Relaxed structures: P42/mnm SnO2(100) on F-43m CdTe(110)

2 cells of SnO2(100) on 1 of CdTe(110), with [010] along [1-10]; the film is strained by +1.8% and −2.9% in the plane and +0.9% along its normal. The learned potential PET-MAD placed the film on the substrate, for up to three pairs of terminations. DFT then relaxed up to 6 Å on each side of the interface, with the rest of the substrate held and the rest of the film rigid, and the same atoms of each slab alone.

The strained slab of P42/mnm SnO2(100) alone (32 O and 16 Sn atoms), relaxed in r2SCAN+rVV10:
48
Lattice="4.6152 0 0 0 6.5269 0 0 0 32" pbc="T T F"
O 0.296 3.226 6.575
O 0.296 6.489 6.575
Sn 0.909 1.594 7.587
Sn 0.909 4.857 7.586
O 2.002 3.226 8.447
O 2.002 6.489 8.447
O 4.242 1.594 9.138
O 4.242 4.858 9.137
Sn 3.286 3.226 10.014
Sn 3.286 6.489 10.014
O 2.371 1.595 10.92
O 2.37 4.858 10.92
O 0.067 3.226 11.494
O 0.067 6.489 11.494
Sn 0.973 1.594 12.404
Sn 0.973 4.857 12.404
O 1.853 3.231 13.344
O 1.853 6.494 13.344
O 4.162 1.599 13.863
O 4.162 4.862 13.863
Sn 3.28 3.226 14.802
Sn 3.28 6.489 14.802
O 2.396 1.589 15.739
O 2.396 4.853 15.739
O 0.089 3.221 16.263
O 0.089 6.484 16.263
Sn 0.973 1.594 17.2
Sn 0.973 4.857 17.2
O 1.853 3.231 18.14
O 1.853 6.494 18.14
O 4.162 1.599 18.659
O 4.162 4.862 18.659
Sn 3.28 3.226 19.597
Sn 3.28 6.489 19.597
O 2.375 1.594 20.505
O 2.375 4.858 20.505
O 0.064 3.227 21.084
O 0.064 6.49 21.084
Sn 0.98 1.595 21.99
Sn 0.98 4.858 21.99
O 1.933 3.227 22.864
O 1.933 6.49 22.864
O 4.309 1.595 23.557
O 4.309 4.859 23.557
Sn 3.219 3.226 24.42
Sn 3.219 6.49 24.42
O 2.615 1.594 25.433
O 2.615 4.857 25.433
